Relaxed surfaces of La2BiN (P4/nmm)

Miller indices refer to the conventional cell with roughly a = 4.8 Å, c = 9.6 Å. A slab's termination, or an adsorbate's site, needn't be the most stable one. Unless it was free, the lattice is the bulk crystal's, which may come from another functional.

A (001) slab (4 Bi, 8 La and 4 N atoms), relaxed in r2SCAN+rVV10:
16
Lattice="4.8105 0 0 0 4.8105 0 0 0 31.3494" pbc="T T F"
La 1.203 1.203 7.869
Bi 3.608 3.608 8.053
N 1.203 1.203 10.069
La 3.608 1.203 10.928
La 1.203 3.608 10.928
N 3.608 3.608 11.772
Bi 1.203 1.203 13.773
La 3.608 3.608 14.034
La 1.203 1.203 17.316
Bi 3.608 3.608 17.576
N 1.203 1.203 19.577
La 3.608 1.203 20.422
La 1.203 3.608 20.422
N 3.608 3.608 21.28
Bi 1.203 1.203 23.296
La 3.608 3.608 23.48
